Relaxed surfaces of TiZr2Lu5N8 (P-3m1)

Miller indices refer to the conventional cell with roughly a = 3.2 Å, c = 21.8 Å. A slab's termination, or an adsorbate's site, needn't be the most stable one. Unless it was free, the lattice is the bulk crystal's, which may come from another functional.

A (10-15) slab (25 Lu, 40 N, 5 Ti and 10 Zr atoms), relaxed in r2SCAN with the first 30 atoms held:
80
Lattice="3.2753 0 0 1.6376 25.8885 0 0 0 26.198" pbc="T T F"
Ti 3.275 15.011 11.459
Zr 1.638 11.252 12.388
N 3.275 12.945 12.366
Lu 1.638 7.947 12.484
N 3.275 9.685 12.492
Lu 1.638 1.29 12.646
N 3.275 2.967 12.614
Lu 1.638 4.621 12.566
N 3.275 6.322 12.55
N 1.638 22.147 12.741
Lu 3.275 23.848 12.725
N 1.638 25.502 12.678
N 1.638 18.784 12.799
Lu 3.275 20.522 12.807
N 1.638 15.525 12.925
Zr 3.275 17.217 12.903
Ti 1.638 13.458 13.832
N 1.638 11.391 14.739
Zr 3.275 9.699 14.761
Lu 3.275 3.067 14.939
N 1.638 4.769 14.923
Lu 3.275 6.393 14.857
N 1.638 8.132 14.865
N 1.638 1.414 14.987
Lu 1.638 25.625 15.019
N 3.275 20.593 15.114
Lu 1.638 22.295 15.098
N 3.275 23.948 15.05
N 3.275 17.23 15.172
Lu 1.638 18.969 15.18
Lu 1.638 7.779 7.815
N 3.275 9.465 7.794
Lu 1.638 11.078 7.774
N 3.275 12.758 7.798
Lu 1.638 1.112 7.94
N 3.275 2.766 7.915
Lu 1.638 4.458 7.874
N 3.275 6.129 7.851
Zr 1.638 14.343 7.852
N 3.275 15.81 7.992
Lu 3.275 23.625 8.035
N 1.638 25.261 7.989
N 1.638 21.823 8.124
Zr 3.275 20.187 8.3
N 1.638 18.754 8.43
Ti 1.638 16.638 9.039
N 1.638 14.431 10.044
N 1.638 7.868 10.112
Lu 3.275 9.5 10.111
N 1.638 11.195 10.077
Zr 3.275 12.758 10.066
N 1.638 1.178 10.235
Lu 3.275 2.86 10.229
N 1.638 4.528 10.171
Lu 3.275 6.19 10.169
N 3.275 23.71 10.311
Lu 1.638 25.413 10.303
N 3.275 20.355 10.43
Lu 1.638 22.087 10.425
N 3.275 17.089 10.633
Zr 1.638 18.747 10.607
Zr 1.638 15.712 15.217
N 3.275 14.043 15.262
Ti 3.275 12.054 15.994
Zr 1.638 8.048 17.049
N 3.275 9.941 17.063
Lu 1.638 4.785 17.213
N 3.275 6.573 17.202
Lu 1.638 1.463 17.301
N 3.275 3.165 17.265
N 1.638 25.688 17.328
N 1.638 12.599 17.421
Lu 3.275 20.701 17.442
N 1.638 22.343 17.402
Lu 3.275 24.021 17.375
Zr 3.275 14.203 17.494
N 1.638 15.703 17.523
Lu 3.275 17.41 17.498
N 1.638 19.011 17.485
Ti 1.638 10.808 17.958

A (10-13) slab (20 Lu, 32 N, 4 Ti and 8 Zr atoms), relaxed in r2SCAN with the first 26 atoms held:
64
Lattice="3.2753 0 0 1.6376 23.2699 0 0 0 27.3267" pbc="T T F"
Ti 3.275 18.084 11.591
Lu 1.638 0.484 11.787
N 1.638 10.837 11.791
N 1.638 22.05 12.133
Lu 3.275 9.174 12.154
N 1.638 7.565 12.537
Zr 3.275 20.537 12.555
Lu 3.275 5.93 12.911
N 3.275 16.245 12.9
N 1.638 18.885 12.921
N 1.638 4.295 13.284
Zr 1.638 14.593 13.267
Lu 3.275 2.686 13.668
N 3.275 13.08 13.688
N 1.638 1.023 14.03
Lu 1.638 11.376 14.035
Ti 1.638 17.047 14.231
N 3.275 9.8 14.431
Lu 1.638 22.717 14.427
Lu 1.638 8.137 14.794
N 3.275 21.013 14.773
N 3.275 6.528 15.177
Zr 1.638 19.5 15.195
N 1.638 15.208 15.54
Lu 1.638 4.893 15.551
N 3.275 17.848 15.561
N 3.275 18.079 8.097
Zr 1.638 16.579 8.154
N 3.275 15.065 8.462
Lu 1.638 13.427 8.791
N 3.275 11.869 9.159
Ti 1.638 18.876 9.167
Lu 1.638 10.236 9.535
N 3.275 22.81 9.755
N 3.275 8.655 9.925
Zr 1.638 21.674 9.986
Lu 1.638 6.991 10.276
N 1.638 17.181 10.354
N 3.275 19.818 10.412
N 3.275 5.415 10.679
Zr 3.275 15.562 10.702
Lu 1.638 3.722 11.03
N 1.638 14.05 10.999
Lu 3.275 12.414 11.411
N 3.275 2.181 11.512
Zr 3.275 13.485 15.816
N 3.275 3.28 16.005
Lu 1.638 1.646 16.315
N 1.638 12.04 16.269
N 3.275 0.018 16.737
Lu 3.275 10.289 16.676
Ti 3.275 16.189 16.707
N 1.638 8.729 17.042
Lu 3.275 21.653 17.062
Lu 3.275 7.055 17.437
N 1.638 20.048 17.506
N 1.638 5.456 17.811
N 1.638 16.983 17.805
Zr 3.275 18.43 17.937
Lu 3.275 3.834 18.203
N 1.638 2.18 18.584
Lu 3.275 0.628 18.931
N 3.275 22.2 19.35
Lu 1.638 20.754 19.697

A (10-12) slab (20 Lu, 32 N, 4 Ti and 8 Zr atoms), relaxed in r2SCAN:
64
Lattice="3.2753 0 0 0 22.3889 0 0 0 28.0117" pbc="T T F"
Lu 0 15.183 7.638
N 1.638 13.797 8.154
Lu 0 12.151 8.77
Zr 1.638 17.662 9.116
N 0 19.091 9.228
N 1.638 10.68 9.297
N 0 16.115 9.759
Lu 0 9.084 9.868
N 0 1.559 10.204
Ti 1.638 19.954 10.285
N 1.638 7.568 10.436
Lu 1.638 14.558 10.368
Zr 1.638 0.474 10.659
N 0 13.002 10.887
Lu 0 6.007 10.971
N 0 21.101 11.308
Lu 1.638 11.447 11.509
N 1.638 4.48 11.581
N 1.638 18.477 11.601
Lu 0 2.922 11.915
N 0 9.885 12.014
Zr 0 16.906 11.96
N 1.638 15.449 12.539
Lu 1.638 8.338 12.623
N 1.638 1.174 12.718
Ti 0 19.491 12.756
N 0 6.769 13.159
Lu 0 13.805 13.171
Zr 0 22.094 13.327
Lu 1.638 5.198 13.719
N 1.638 12.297 13.691
N 1.638 20.51 13.898
N 0 17.8 14.113
N 0 3.623 14.32
Lu 0 10.722 14.293
Zr 1.638 16.215 14.685
Lu 1.638 2.116 14.841
N 1.638 9.152 14.853
N 0 14.747 15.293
Ti 1.638 18.818 15.256
Lu 0 7.582 15.389
N 0 0.472 15.473
N 1.638 6.036 15.998
Lu 1.638 12.999 16.097
Zr 1.638 21.404 16.052
N 0 11.44 16.431
N 0 19.832 16.411
Lu 0 4.474 16.502
N 1.638 17.208 16.704
Lu 1.638 9.914 17.041
N 1.638 2.918 17.125
Zr 0 15.446 17.353
Lu 0 1.363 17.644
N 0 8.352 17.576
Ti 0 18.355 17.727
N 1.638 14.361 17.807
Lu 1.638 6.836 18.144
N 1.638 22.195 18.253
N 0 5.24 18.714
N 1.638 19.218 18.783
Zr 0 20.647 18.896
Lu 1.638 3.769 19.241
N 0 2.123 19.858
Lu 1.638 0.737 20.373
